Relaxed crystal structures

Pr2CuO4 (I4/mmm), relaxed in r2SCAN+U+rVV10:
{"group": "I4/mmm", "cell": {"a": 3.972, "c": 12.343}, "sites": [["Pr", "4e", 0, 0, 0.3517], ["Cu", "2a", 0, 0, 0], ["O", "4c", 0, 0.5, 0], ["O", "4d", 0, 0.5, 0.25]]}

Cu(NO3)2 (I41/a), relaxed in r2SCAN+U+rVV10:
{"group": "I4_1/a", "origin": 2, "cell": {"a": 11.524, "c": 7.913}, "sites": [["Cu", "8c", 0, 0, 0], ["N", "16f", 0.1364, 0.189, 0.9534], ["O", "16f", 0.061, 0.1329, 0.869], ["O", "16f", 0.1503, 0.1532, 0.1073], ["O", "16f", 0.1895, 0.2694, 0.896]]}

Cu(NO3)2 (I41/a), relaxed in r2SCAN+U:
{"group": "I4_1/a", "origin": 2, "cell": {"a": 12.028, "c": 8.443}, "sites": [["Cu", "8c", 0, 0, 0], ["N", "16f", 0.1472, 0.1788, 0.9798], ["O", "16f", 0.0794, 0.1231, 0.8956], ["O", "16f", 0.1473, 0.1561, 0.1291], ["O", "16f", 0.2068, 0.2486, 0.9235]]}

Cu(NO3)2 (I41/a), relaxed in r2SCAN+U+rVV10:
{"group": "I4_1/a", "origin": 2, "cell": {"a": 14.629, "c": 4.459}, "sites": [["Cu", "8c", 0, 0, 0], ["N", "16f", 0.1161, 0.118, 0.238], ["O", "16f", 0.044, 0.0778, 0.3288], ["O", "16f", 0.1466, 0.1801, 0.4088], ["O", "16f", 0.1522, 0.0976, 1.0006]]}

Cu(NO3)2 (Fdd2), relaxed in r2SCAN+U+rVV10:
{"group": "Fdd2", "cell": {"a": 7.75, "b": 8.182, "c": 15.778}, "sites": [["Cu", "8a", 0, 0, 0], ["N", "16b", 0.0067, 0.2104, 0.1396], ["O", "16b", 0.923, 0.1769, 0.0733], ["O", "16b", 0.1408, 0.1249, 0.1561], ["O", "16b", 0.9633, 0.3217, 0.1863]]}

Zn(NO3)2 (I-42d), relaxed in r2SCAN+U+rVV10:
{"group": "I-42d", "cell": {"a": 5.736, "c": 15.158}, "sites": [["Zn", "4a", 0, 0, 0], ["N", "8d", 0.1821, 0.25, 0.125], ["O", "8d", 0.9625, 0.25, 0.125], ["O", "16e", 0.1518, 0.7125, 0.9368]]}

Cu(NO3)2 (P-1), relaxed in r2SCAN+U+rVV10:
{"group": "P-1", "cell": {"a": 4.599, "b": 9.771, "c": 10.394, "alpha": 94.53, "beta": 100.57, "gamma": 94.83}, "sites": [["Cu", "1a", 0, 0, 0], ["Cu", "1b", 0, 0, 0.5], ["Cu", "1c", 0, 0.5, 0], ["Cu", "1h", 0.5, 0.5, 0.5], ["N", "2i", 0.0851, 0.4334, 0.2171], ["N", "2i", 0.137, 0.0784, 0.3078], ["N", "2i", 0.1994, 0.2103, 0.9369], ["N", "2i", 0.3274, 0.3019, 0.5958], ["O", "2i", 0.0769, 0.8171, 0.0625], ["O", "2i", 0.0949, 0.8886, 0.6508], ["O", "2i", 0.1374, 0.3953, 0.3263], ["O", "2i", 0.1437, 0.6138, 0.8679], ["O", "2i", 0.2032, 0.1158, 0.2074], ["O", "2i", 0.2238, 0.4185, 0.6064], ["O", "2i", 0.2295, 0.2015, 0.6416], ["O", "2i", 0.2572, 0.5235, 0.177], ["O", "2i", 0.2925, 0.0019, 0.3808], ["O", "2i", 0.3072, 0.325, 0.9248], ["O", "2i", 0.3498, 0.1071, 0.9533], ["O", "2i", 0.4607, 0.6998, 0.468]]}
